Relaxed structures from a DFT study of SiCl2F adsorbed on Si/Ti-terminated C54-TiSi2(131) (axes a < b < c)

They can include metastable forms and reference structures, such as a clean host or a free molecule. Learned potentials proposed many of the starting structures, and made any amorphous part.

A slab (Cl2FSi49Ti24), relaxed in rev-vdW-DF2 with the first 36 atoms held:
76
Lattice="11.2998 0 0 -0.3276 9.7828 0 0 0 25" pbc="T T F"
Ti 2.534 0.134 6.02
Si -0.004 1.211 6
Si 8.731 2.317 6.04
Ti 6.192 3.394 6.02
Si 3.653 4.472 6
Si 1.088 5.578 6.04
Ti 9.849 6.655 6.02
Si 7.311 7.733 6
Si 4.746 8.839 6.04
Si 6.667 0.95 6.575
Si 4.103 2.057 6.615
Ti 1.564 3.134 6.596
Si 10.325 4.211 6.575
Si 7.76 5.317 6.615
Ti 5.221 6.395 6.596
Si 2.682 7.472 6.575
Si 0.117 8.578 6.615
Ti 8.879 9.656 6.596
Si 4.083 0.167 8.302
Si 1.518 1.274 8.342
Ti 10.279 2.351 8.322
Si 7.74 3.428 8.302
Si 5.175 4.535 8.342
Ti 2.636 5.612 8.322
Si 0.098 6.689 8.302
Si 8.832 7.796 8.342
Ti 6.294 8.873 8.322
Si 8.189 1.013 8.918
Ti 5.651 2.09 8.898
Si 3.112 3.168 8.878
Si 0.547 4.274 8.918
Ti 9.308 5.351 8.898
Si 6.769 6.428 8.878
Si 4.204 7.535 8.918
Ti 1.666 8.612 8.898
Si 10.427 9.69 8.878
Si 0.509 2.395 10.616
Ti 10.354 7.855 10.642
Si 7.832 8.913 10.622
Si 5.599 0.247 10.68
Ti 3.047 1.32 10.682
Si 9.243 3.525 10.692
Ti 6.709 4.596 10.688
Si 4.182 5.644 10.652
Si 1.634 6.763 10.67
Si 0.943 0.016 11.248
Ti 9.723 1.046 11.179
Si 7.226 2.144 11.182
Ti 2.095 4.277 11.215
Si 10.869 5.412 11.19
Ti 5.768 7.557 11.183
Si 3.241 8.653 11.209
Si 4.619 3.242 11.276
Si 8.276 6.529 11.302
Si 0.632 7.843 12.737
Ti 7.122 0.268 12.887
Si 4.671 1.238 12.909
Ti 10.78 3.52 12.881
Si 8.339 4.571 12.934
Si 1.946 2.431 12.983
Si 5.642 5.764 13.006
Ti 3.072 6.815 12.989
Si 9.287 8.999 12.954
Ti 6.201 3.259 13.443
Si 3.692 4.241 13.418
Si 1.062 5.337 13.427
Si 11.18 1.048 13.469
Si 8.735 2.098 13.518
Si 7.289 7.568 13.51
Si 4.827 8.547 13.52
Ti 2.203 9.742 13.543
Ti 9.916 6.555 13.568
Si 1.984 7.276 15.252
Cl 11.024 7.107 15.776
Cl 1.983 9.532 15.939
F 2.506 6.734 16.677

A slab (Cl2FSi49Ti24), relaxed in rev-vdW-DF2 with the first 36 atoms held:
76
Lattice="11.2998 0 0 -0.3276 9.7828 0 0 0 25" pbc="T T F"
Ti 2.534 0.134 6.02
Si -0.004 1.211 6
Si 8.731 2.317 6.04
Ti 6.192 3.394 6.02
Si 3.653 4.472 6
Si 1.088 5.578 6.04
Ti 9.849 6.655 6.02
Si 7.311 7.733 6
Si 4.746 8.839 6.04
Si 6.667 0.95 6.575
Si 4.103 2.057 6.615
Ti 1.564 3.134 6.596
Si 10.325 4.211 6.575
Si 7.76 5.317 6.615
Ti 5.221 6.395 6.596
Si 2.682 7.472 6.575
Si 0.117 8.578 6.615
Ti 8.879 9.656 6.596
Si 4.083 0.167 8.302
Si 1.518 1.274 8.342
Ti 10.279 2.351 8.322
Si 7.74 3.428 8.302
Si 5.175 4.535 8.342
Ti 2.636 5.612 8.322
Si 0.098 6.689 8.302
Si 8.832 7.796 8.342
Ti 6.294 8.873 8.322
Si 8.189 1.013 8.918
Ti 5.651 2.09 8.898
Si 3.112 3.168 8.878
Si 0.547 4.274 8.918
Ti 9.308 5.351 8.898
Si 6.769 6.428 8.878
Si 4.204 7.535 8.918
Ti 1.666 8.612 8.898
Si 10.427 9.69 8.878
Si 0.52 2.388 10.62
Si 4.186 5.633 10.6
Si 1.645 6.754 10.629
Si 7.804 8.924 10.595
Si 5.587 0.261 10.685
Ti 3.056 1.328 10.662
Si 9.259 3.525 10.689
Ti 6.707 4.59 10.664
Ti 10.361 7.875 10.743
Ti 9.735 1.034 11.234
Si 7.226 2.152 11.17
Ti 2.097 4.3 11.2
Si 10.898 5.421 11.204
Ti 5.742 7.554 11.171
Si 3.243 8.654 11.183
Si 4.611 3.259 11.271
Si 8.249 6.531 11.273
Si 0.647 9.78 11.341
Ti 7.098 0.295 12.882
Si 4.672 1.279 12.863
Ti 10.784 3.584 12.904
Si 8.305 4.555 12.854
Ti 3.191 6.748 12.854
Si 2.006 2.486 13.004
Si 5.659 5.713 12.963
Si 0.812 7.66 12.956
Si 9.109 8.948 12.974
Si 11.244 1.209 13.465
Si 8.697 2.139 13.511
Ti 6.201 3.252 13.46
Si 3.637 4.279 13.504
Si 7.119 7.599 13.52
Si 4.768 8.58 13.487
Si 1.225 5.26 13.606
Ti 9.846 6.536 13.622
Ti 2.235 9.761 13.635
Si 10.933 8.962 14.612
F 9.701 6.231 15.39
Cl 2.878 0.274 15.836
Cl 10.66 8.942 16.646

A slab (Cl2FSi49Ti24), relaxed in rev-vdW-DF2 with the first 36 atoms held:
76
Lattice="11.2998 0 0 -0.3276 9.7828 0 0 0 25" pbc="T T F"
Ti 2.534 0.134 6.02
Si -0.004 1.211 6
Si 8.731 2.317 6.04
Ti 6.192 3.394 6.02
Si 3.653 4.472 6
Si 1.088 5.578 6.04
Ti 9.849 6.655 6.02
Si 7.311 7.733 6
Si 4.746 8.839 6.04
Si 6.667 0.95 6.575
Si 4.103 2.057 6.615
Ti 1.564 3.134 6.596
Si 10.325 4.211 6.575
Si 7.76 5.317 6.615
Ti 5.221 6.395 6.596
Si 2.682 7.472 6.575
Si 0.117 8.578 6.615
Ti 8.879 9.656 6.596
Si 4.083 0.167 8.302
Si 1.518 1.274 8.342
Ti 10.279 2.351 8.322
Si 7.74 3.428 8.302
Si 5.175 4.535 8.342
Ti 2.636 5.612 8.322
Si 0.098 6.689 8.302
Si 8.832 7.796 8.342
Ti 6.294 8.873 8.322
Si 8.189 1.013 8.918
Ti 5.651 2.09 8.898
Si 3.112 3.168 8.878
Si 0.547 4.274 8.918
Ti 9.308 5.351 8.898
Si 6.769 6.428 8.878
Si 4.204 7.535 8.918
Ti 1.666 8.612 8.898
Si 10.427 9.69 8.878
Si 0.506 2.393 10.613
Ti 10.357 7.852 10.64
Si 7.833 8.911 10.623
Si 5.598 0.248 10.682
Ti 3.045 1.322 10.679
Si 9.244 3.525 10.694
Ti 6.71 4.595 10.688
Si 4.184 5.645 10.656
Si 1.641 6.759 10.663
Ti 9.723 1.044 11.187
Si 7.225 2.143 11.184
Ti 2.098 4.273 11.198
Si 10.874 5.41 11.193
Ti 5.766 7.558 11.191
Si 3.236 8.659 11.215
Si 0.94 0.017 11.255
Si 4.62 3.242 11.277
Si 8.279 6.528 11.306
Si 0.649 7.821 12.719
Ti 7.123 0.266 12.89
Si 4.664 1.24 12.921
Ti 10.779 3.518 12.881
Si 8.341 4.572 12.94
Si 1.941 2.446 12.976
Si 5.648 5.754 13.001
Ti 3.078 6.81 12.989
Si 9.292 8.992 12.95
Ti 6.2 3.258 13.446
Si 3.677 4.247 13.423
Si 1.077 5.321 13.432
Si 11.197 1.043 13.475
Si 8.73 2.103 13.52
Si 7.288 7.569 13.514
Si 4.816 8.561 13.525
Ti 2.182 9.759 13.528
Ti 9.929 6.556 13.574
Si 2.055 7.391 15.262
F 1.944 9.129 15.515
Cl -0.224 7.156 15.76
Cl 2.796 6.864 17.131

A slab (Cl2FSi49Ti24), relaxed in rev-vdW-DF2 with the first 36 atoms held:
76
Lattice="11.2998 0 0 -0.3276 9.7828 0 0 0 25" pbc="T T F"
Ti 2.534 0.134 6.02
Si -0.004 1.211 6
Si 8.731 2.317 6.04
Ti 6.192 3.394 6.02
Si 3.653 4.472 6
Si 1.088 5.578 6.04
Ti 9.849 6.655 6.02
Si 7.311 7.733 6
Si 4.746 8.839 6.04
Si 6.667 0.95 6.575
Si 4.103 2.057 6.615
Ti 1.564 3.134 6.596
Si 10.325 4.211 6.575
Si 7.76 5.317 6.615
Ti 5.221 6.395 6.596
Si 2.682 7.472 6.575
Si 0.117 8.578 6.615
Ti 8.879 9.656 6.596
Si 4.083 0.167 8.302
Si 1.518 1.274 8.342
Ti 10.279 2.351 8.322
Si 7.74 3.428 8.302
Si 5.175 4.535 8.342
Ti 2.636 5.612 8.322
Si 0.098 6.689 8.302
Si 8.832 7.796 8.342
Ti 6.294 8.873 8.322
Si 8.189 1.013 8.918
Ti 5.651 2.09 8.898
Si 3.112 3.168 8.878
Si 0.547 4.274 8.918
Ti 9.308 5.351 8.898
Si 6.769 6.428 8.878
Si 4.204 7.535 8.918
Ti 1.666 8.612 8.898
Si 10.427 9.69 8.878
Si 0.518 2.38 10.643
Si 4.175 5.655 10.623
Si 7.834 8.914 10.629
Si 5.6 0.257 10.683
Ti 3.053 1.327 10.669
Si 9.258 3.523 10.694
Ti 6.697 4.599 10.668
Si 1.619 6.769 10.678
Ti 10.364 7.844 10.678
Si 7.222 2.152 11.18
Ti 2.109 4.291 11.161
Si 10.878 5.399 11.195
Ti 5.744 7.562 11.187
Si 3.243 8.666 11.179
Ti 9.726 1.034 11.252
Si 4.61 3.263 11.274
Si 8.271 6.528 11.27
Si 0.633 9.768 11.282
Ti 7.131 0.281 12.893
Si 4.674 1.284 12.891
Ti 10.763 3.555 12.941
Si 8.274 4.597 12.874
Ti 3.149 6.8 12.885
Si 0.698 7.779 12.897
Si 1.994 2.493 12.966
Si 5.642 5.745 12.979
Si 9.284 8.949 12.981
Si 0.045 1.004 13.443
Ti 2.223 9.778 13.448
Si 8.652 2.182 13.463
Ti 6.187 3.277 13.456
Si 3.628 4.311 13.478
Si 1.193 5.303 13.454
Si 7.21 7.593 13.485
Si 4.76 8.624 13.518
Ti 9.881 6.491 13.565
Si 10.29 3.972 15.394
Cl 9.985 6.317 15.925
F 8.924 3.616 16.206
Cl 0.455 3.591 16.834
